Relaxed surfaces of La5W2O12 (C2/m)

Miller indices refer to the conventional cell with roughly a = 13.1 Å, b = 6.0 Å, c = 8.0 Å, beta = 107.9°. A slab's termination, or an adsorbate's site, needn't be the most stable one. Unless it was free, the lattice is the bulk crystal's, which may come from another functional.

A (11-2) slab (15 La, 36 O and 6 W atoms, net moment 3 μB), relaxed in r2SCAN with the first 19 atoms held:
57
Lattice="7.1301 0 0 0.0117 12.3455 0 0 0 24.8497" pbc="T T F"
O 0.714 11.169 11.132
O 3.625 2.186 11.602
O 6.986 4.139 11.583
O 0.078 8.39 11.58
O 3.411 10.288 11.612
W 1.657 9.491 11.715
O 2.722 7.639 11.865
La 4.449 0.045 12.33
La 1.338 2.352 12.344
La 4.693 4.224 12.425
La 0.919 6.097 12.506
La 4.938 8.404 12.52
O 6.665 0.809 12.985
W 0.612 11.303 13.135
O 5.761 6.263 13.248
O 5.987 10.506 13.238
O 2.179 0.058 13.27
O 2.4 4.309 13.266
O 1.554 9.625 13.718
O 3.152 6.96 7.94
O 2.688 4.146 8.145
O 5.785 5.954 8.182
O 6.186 10.183 8.426
O 2.437 12.14 8.455
W 4.086 5.266 8.629
O 5.137 3.53 9.003
La 6.826 8.072 9.078
La 3.915 10.465 9.098
La 0.208 12.146 9.102
La 3.433 1.867 9.221
La 0.227 4.158 9.236
O 1.932 9.003 9.67
O 1.103 2.031 9.849
W 2.977 7.149 9.827
O 4.964 0.071 9.925
O 1.211 6.257 9.992
O 4.676 8.18 10.054
O 3.91 5.47 10.534
O 5.477 2.979 14.316
O 4.711 0.269 14.796
O 1.046 2.191 14.858
O 4.423 8.378 14.925
W 6.41 1.3 15.023
O 1.154 6.417 15.001
O 0.337 11.791 15.179
La 2.029 4.29 15.613
La 5.954 6.581 15.628
La 2.06 8.648 15.747
La 2.561 0.376 15.772
O 4.249 4.919 15.847
La 5.484 10.329 15.752
W 5.301 3.183 16.221
O 6.962 8.654 16.395
O 3.213 10.611 16.424
O 3.602 2.495 16.667
O 6.699 4.302 16.705
O 6.235 1.488 16.91

A (11-2) slab with OH added as an adsorbate (1 H, 15 La, 37 O and 6 W atoms, net moment 2 μB), relaxed in r2SCAN with the first 29 atoms held:
59
Lattice="7.1301 0 0 0.0117 12.3455 0 0 0 24.8497" pbc="T T F"
O 3.152 6.96 6.69
O 2.688 4.146 6.895
O 5.785 5.954 6.932
O 6.186 10.183 7.176
O 2.437 12.14 7.205
W 4.086 5.266 7.379
O 5.137 3.53 7.753
La 6.826 8.072 7.828
La 3.915 10.465 7.848
La 0.208 12.146 7.852
La 3.433 1.867 7.971
La 0.227 4.158 7.986
O 1.932 9.003 8.42
O 1.103 2.031 8.599
W 2.977 7.149 8.577
O 4.964 0.071 8.675
O 1.211 6.257 8.742
O 4.676 8.18 8.804
O 3.91 5.47 9.284
O 0.714 11.169 9.882
O 6.986 4.139 10.333
O 0.078 8.39 10.33
O 3.625 2.186 10.352
O 3.411 10.288 10.362
W 1.657 9.491 10.465
O 2.722 7.639 10.615
La 4.449 0.045 11.08
La 1.338 2.352 11.094
La 4.693 4.224 11.175
La 0.895 6.116 11.272
La 4.918 8.401 11.271
O 6.775 0.664 11.7
W 0.656 11.233 11.912
O 2.283 4.275 12.036
O 5.755 6.317 11.971
O 2.245 0.009 12.113
O 6.026 10.463 12.065
O 1.597 9.54 12.452
O 5.638 2.736 12.872
O 4.825 0.231 13.554
O 4.431 8.398 13.632
W 6.524 1.175 13.713
O 1.03 2.092 13.686
O 1.049 6.411 13.683
O 4.375 4.68 13.904
O 0.382 11.753 14.014
La 2.13 4.487 14.39
La 5.798 6.576 14.379
La 2.648 0.301 14.569
La 2.082 8.482 14.606
La 5.512 10.236 14.558
W 5.321 3.128 14.745
O 6.931 8.581 15.191
O 3.246 10.6 15.215
O 3.634 2.564 15.306
O 6.568 4.282 15.38
O 6.158 1.462 15.595
O 3.191 6.541 15.742
H 3.253 6.463 16.698

A (11-2) slab with OH added as an adsorbate (1 H, 15 La, 37 O and 6 W atoms, net moment 2 μB), relaxed in r2SCAN with the first 29 atoms held:
59
Lattice="7.1301 0 0 0.0117 12.3455 0 0 0 24.8497" pbc="T T F"
O 3.152 6.96 6.69
O 2.688 4.146 6.895
O 5.785 5.954 6.932
O 6.186 10.183 7.176
O 2.437 12.14 7.205
W 4.086 5.266 7.379
O 5.137 3.53 7.753
La 6.826 8.072 7.828
La 3.915 10.465 7.848
La 0.208 12.146 7.852
La 3.433 1.867 7.971
La 0.227 4.158 7.986
O 1.932 9.003 8.42
O 1.103 2.031 8.599
W 2.977 7.149 8.577
O 4.964 0.071 8.675
O 1.211 6.257 8.742
O 4.676 8.18 8.804
O 3.91 5.47 9.284
O 0.714 11.169 9.882
O 6.986 4.139 10.333
O 0.078 8.39 10.33
O 3.625 2.186 10.352
O 3.411 10.288 10.362
W 1.657 9.491 10.465
O 2.722 7.639 10.615
La 4.449 0.045 11.08
La 1.338 2.352 11.094
La 4.693 4.224 11.175
La 0.933 6.107 11.291
La 4.92 8.377 11.302
O 6.704 0.742 11.687
W 0.603 11.293 11.903
O 2.375 4.286 12.048
O 5.993 10.458 12.039
O 2.214 0.034 12.064
O 5.789 6.271 12.053
O 1.575 9.594 12.457
O 5.44 2.923 13.052
O 4.818 0.226 13.565
O 0.949 2.098 13.609
O 1.235 6.468 13.724
O 4.452 8.361 13.694
W 6.349 1.366 13.761
O 0.315 11.815 13.938
La 2.069 4.297 14.374
La 5.991 6.563 14.421
La 2.555 0.311 14.5
La 2.103 8.608 14.503
La 5.531 10.285 14.546
O 4.242 4.991 14.902
O 3.546 2.416 15.001
O 6.826 4.284 15.049
W 5.267 3.246 15.199
O 7 8.627 15.182
O 3.261 10.593 15.186
O 6.201 1.507 15.672
O 5.052 3.531 17.105
H 5.453 2.826 17.623

A (11-2) slab with OH added as an adsorbate (1 H, 15 La, 37 O and 6 W atoms, net moment 2 μB), relaxed in r2SCAN with the first 29 atoms held:
59
Lattice="7.1301 0 0 0.0117 12.3455 0 0 0 24.8497" pbc="T T F"
O 3.152 6.96 6.69
O 2.688 4.146 6.895
O 5.785 5.954 6.932
O 6.186 10.183 7.176
O 2.437 12.14 7.205
W 4.086 5.266 7.379
O 5.137 3.53 7.753
La 6.826 8.072 7.828
La 3.915 10.465 7.848
La 0.208 12.146 7.852
La 3.433 1.867 7.971
La 0.227 4.158 7.986
O 1.932 9.003 8.42
O 1.103 2.031 8.599
W 2.977 7.149 8.577
O 4.964 0.071 8.675
O 1.211 6.257 8.742
O 4.676 8.18 8.804
O 3.91 5.47 9.284
O 0.714 11.169 9.882
O 6.986 4.139 10.333
O 0.078 8.39 10.33
O 3.625 2.186 10.352
O 3.411 10.288 10.362
W 1.657 9.491 10.465
O 2.722 7.639 10.615
La 4.449 0.045 11.08
La 1.338 2.352 11.094
La 4.693 4.224 11.175
La 0.921 6.106 11.265
La 4.926 8.415 11.317
O 6.748 0.742 11.699
W 0.642 11.28 11.908
O 5.791 6.286 12.006
O 2.206 0.015 12.079
O 2.374 4.275 12.055
O 5.987 10.515 12.069
O 1.53 9.536 12.431
O 5.606 2.996 13.052
O 4.807 0.419 13.533
O 1.039 2.164 13.626
W 6.489 1.269 13.729
O 1.148 6.344 13.734
O 4.44 8.303 13.708
O 0.304 11.853 13.993
La 2.046 4.287 14.372
La 5.952 6.613 14.392
O 4.27 4.905 14.536
La 2.056 8.529 14.459
La 5.461 10.342 14.659
La 2.696 0.292 14.804
O 3.046 10.487 14.796
W 5.351 3.215 14.947
O 6.959 8.62 15.177
O 3.691 2.558 15.451
O 6.7 4.344 15.471
O 6.332 1.601 15.643
O 4.533 11.946 16.275
H 5.127 0.326 16.486

A (11-2) slab (15 La, 36 O and 6 W atoms, net moment 3 μB), relaxed in r2SCAN with the first 29 atoms held:
57
Lattice="7.1301 0 0 0.0117 12.3455 0 0 0 24.8497" pbc="T T F"
O 3.152 6.96 6.69
O 2.688 4.146 6.895
O 5.785 5.954 6.932
O 6.186 10.183 7.176
O 2.437 12.14 7.205
W 4.086 5.266 7.379
O 5.137 3.53 7.753
La 6.826 8.072 7.828
La 3.915 10.465 7.848
La 0.208 12.146 7.852
La 3.433 1.867 7.971
La 0.227 4.158 7.986
O 1.932 9.003 8.42
O 1.103 2.031 8.599
W 2.977 7.149 8.577
O 4.964 0.071 8.675
O 1.211 6.257 8.742
O 4.676 8.18 8.804
O 3.91 5.47 9.284
O 0.714 11.169 9.882
O 6.986 4.139 10.333
O 0.078 8.39 10.33
O 3.625 2.186 10.352
O 3.411 10.288 10.362
W 1.657 9.491 10.465
O 2.722 7.639 10.615
La 4.449 0.045 11.08
La 1.338 2.352 11.094
La 4.693 4.224 11.175
La 0.935 6.106 11.282
La 4.92 8.383 11.296
O 6.733 0.709 11.7
W 0.625 11.273 11.91
O 2.365 4.299 12.037
O 5.806 6.291 12.039
O 2.217 0.016 12.065
O 5.997 10.445 12.055
O 1.583 9.56 12.45
O 5.512 2.922 13.013
O 4.742 0.244 13.532
O 1.064 2.162 13.595
O 4.421 8.348 13.712
W 6.439 1.258 13.764
O 1.177 6.405 13.783
O 0.363 11.756 13.958
La 2.035 4.268 14.368
La 5.973 6.57 14.404
La 2.586 0.355 14.521
O 4.273 4.877 14.511
La 2.07 8.643 14.511
La 5.497 10.304 14.522
W 5.317 3.157 14.921
O 6.972 8.634 15.174
O 3.229 10.601 15.191
O 3.626 2.479 15.399
O 6.704 4.275 15.433
O 6.254 1.469 15.641

A (11-2) slab (15 La, 36 O and 6 W atoms, net moment 3 μB), relaxed in HSE06+D4 with the first 29 atoms held:
57
Lattice="7.1301 0 0 0.0117 12.3455 0 0 0 24.8497" pbc="T T F"
O 3.152 6.96 6.69
O 2.688 4.146 6.895
O 5.785 5.954 6.932
O 6.186 10.183 7.176
O 2.437 12.14 7.205
W 4.086 5.266 7.379
O 5.137 3.53 7.753
La 6.826 8.072 7.828
La 3.915 10.465 7.848
La 0.208 12.146 7.852
La 3.433 1.867 7.971
La 0.227 4.158 7.986
O 1.932 9.003 8.42
O 1.103 2.031 8.599
W 2.977 7.149 8.577
O 4.964 0.071 8.675
O 1.211 6.257 8.742
O 4.676 8.18 8.804
O 3.91 5.47 9.284
O 0.714 11.169 9.882
O 6.986 4.139 10.333
O 0.078 8.39 10.33
O 3.625 2.186 10.352
O 3.411 10.288 10.362
W 1.657 9.491 10.465
O 2.722 7.639 10.615
La 4.449 0.045 11.08
La 1.338 2.352 11.094
La 4.693 4.224 11.175
La 0.93 6.1 11.246
La 4.924 8.385 11.26
O 6.739 0.699 11.677
W 0.624 11.273 11.885
O 2.213 0.009 12.04
O 2.357 4.297 12
O 5.81 6.297 11.994
O 6.002 10.447 12.021
O 1.573 9.576 12.432
O 5.524 2.895 12.95
O 4.738 0.237 13.492
O 1.071 2.161 13.558
W 6.442 1.253 13.717
O 1.174 6.4 13.729
O 4.422 8.346 13.653
O 0.362 11.755 13.916
La 2.038 4.271 14.3
La 5.975 6.576 14.327
O 4.277 4.87 14.402
La 2.588 0.347 14.46
La 2.067 8.64 14.454
La 5.489 10.295 14.452
W 5.312 3.161 14.844
O 6.973 8.635 15.091
O 3.226 10.592 15.115
O 3.625 2.495 15.31
O 6.682 4.283 15.348
O 6.234 1.491 15.578

A (11-2) slab with OH added as an adsorbate (1 H, 15 La, 37 O and 6 W atoms, net moment 2 μB), relaxed in HSE06+D4 with the first 29 atoms held:
59
Lattice="7.1301 0 0 0.0117 12.3455 0 0 0 24.8497" pbc="T T F"
O 3.152 6.96 6.69
O 2.688 4.146 6.895
O 5.785 5.954 6.932
O 6.186 10.183 7.176
O 2.437 12.14 7.205
W 4.086 5.266 7.379
O 5.137 3.53 7.753
La 6.826 8.072 7.828
La 3.915 10.465 7.848
La 0.208 12.146 7.852
La 3.433 1.867 7.971
La 0.227 4.158 7.986
O 1.932 9.003 8.42
O 1.103 2.031 8.599
W 2.977 7.149 8.577
O 4.964 0.071 8.675
O 1.211 6.257 8.742
O 4.676 8.18 8.804
O 3.91 5.47 9.284
O 0.714 11.169 9.882
O 6.986 4.139 10.333
O 0.078 8.39 10.33
O 3.625 2.186 10.352
O 3.411 10.288 10.362
W 1.657 9.491 10.465
O 2.722 7.639 10.615
La 4.449 0.045 11.08
La 1.338 2.352 11.094
La 4.693 4.224 11.175
La 0.889 6.11 11.235
La 4.922 8.401 11.237
O 6.777 0.658 11.671
O 5.76 6.323 11.929
W 0.651 11.235 11.887
O 2.277 4.275 12.004
O 6.028 10.465 12.033
O 2.241 0.004 12.091
O 1.587 9.557 12.432
O 5.641 2.72 12.824
O 4.827 0.231 13.513
O 1.019 2.083 13.64
O 1.048 6.413 13.621
O 4.435 8.392 13.576
W 6.522 1.174 13.67
O 4.381 4.679 13.83
O 0.371 11.761 13.972
La 2.144 4.501 14.325
La 5.815 6.578 14.301
La 2.646 0.29 14.508
La 2.076 8.476 14.543
La 5.504 10.224 14.487
W 5.32 3.128 14.679
O 6.934 8.584 15.107
O 3.244 10.596 15.135
O 3.633 2.57 15.219
O 6.553 4.289 15.302
O 6.147 1.485 15.538
O 3.148 6.528 15.674
H 3.214 6.462 16.628

A (11-2) slab with H added as an adsorbate (1 H, 15 La, 36 O and 6 W atoms, net moment 2 μB), relaxed in r2SCAN+U with the first 19 atoms held:
58
Lattice="7.1369 0 0 0.0176 12.3522 0 0 0 24.8522" pbc="T T F"
O 3.161 6.95 6.697
O 2.701 4.127 6.897
O 5.797 5.939 6.93
O 6.204 10.19 7.175
O 2.451 12.141 7.209
W 4.105 5.243 7.358
O 5.158 3.507 7.717
La 6.835 8.069 7.836
La 0.218 12.149 7.847
La 3.935 10.467 7.853
La 3.441 1.856 7.973
La 0.24 4.153 7.988
O 1.932 9.017 8.431
O 1.11 2.024 8.605
W 2.98 7.154 8.583
O 4.974 0.065 8.68
O 1.196 6.245 8.742
O 4.705 8.186 8.804
O 3.923 5.458 9.271
O 0.728 11.226 9.936
O 6.967 4.145 10.317
O 0.02 8.421 10.274
O 3.487 10.369 10.303
O 3.574 2.154 10.357
W 1.684 9.48 10.422
O 2.7 7.683 10.618
La 1.287 2.347 11.046
La 4.479 0.066 11.066
La 0.891 6.126 11.231
La 4.621 4.33 11.288
La 4.939 8.459 11.26
O 6.753 0.686 11.677
W 0.658 11.289 11.925
O 2.278 4.289 11.994
O 5.802 6.348 11.995
O 6.082 10.466 12.109
O 2.226 12.342 12.121
O 1.63 9.55 12.404
O 5.575 2.807 12.877
O 4.763 0.158 13.615
W 6.475 1.231 13.696
O 1.121 2.13 13.708
O 1.169 6.442 13.746
O 4.436 8.379 13.721
O 0.362 11.808 14.016
O 4.286 4.866 14.09
La 2.002 4.272 14.333
La 6.003 6.589 14.369
La 2.078 8.657 14.491
La 2.653 0.386 14.581
La 5.492 10.291 14.579
W 5.282 3.216 14.749
O 6.998 8.638 15.187
O 3.227 10.594 15.249
O 3.576 2.571 15.386
O 6.687 4.334 15.397
O 6.236 1.563 15.798
H 7.019 1.942 16.222
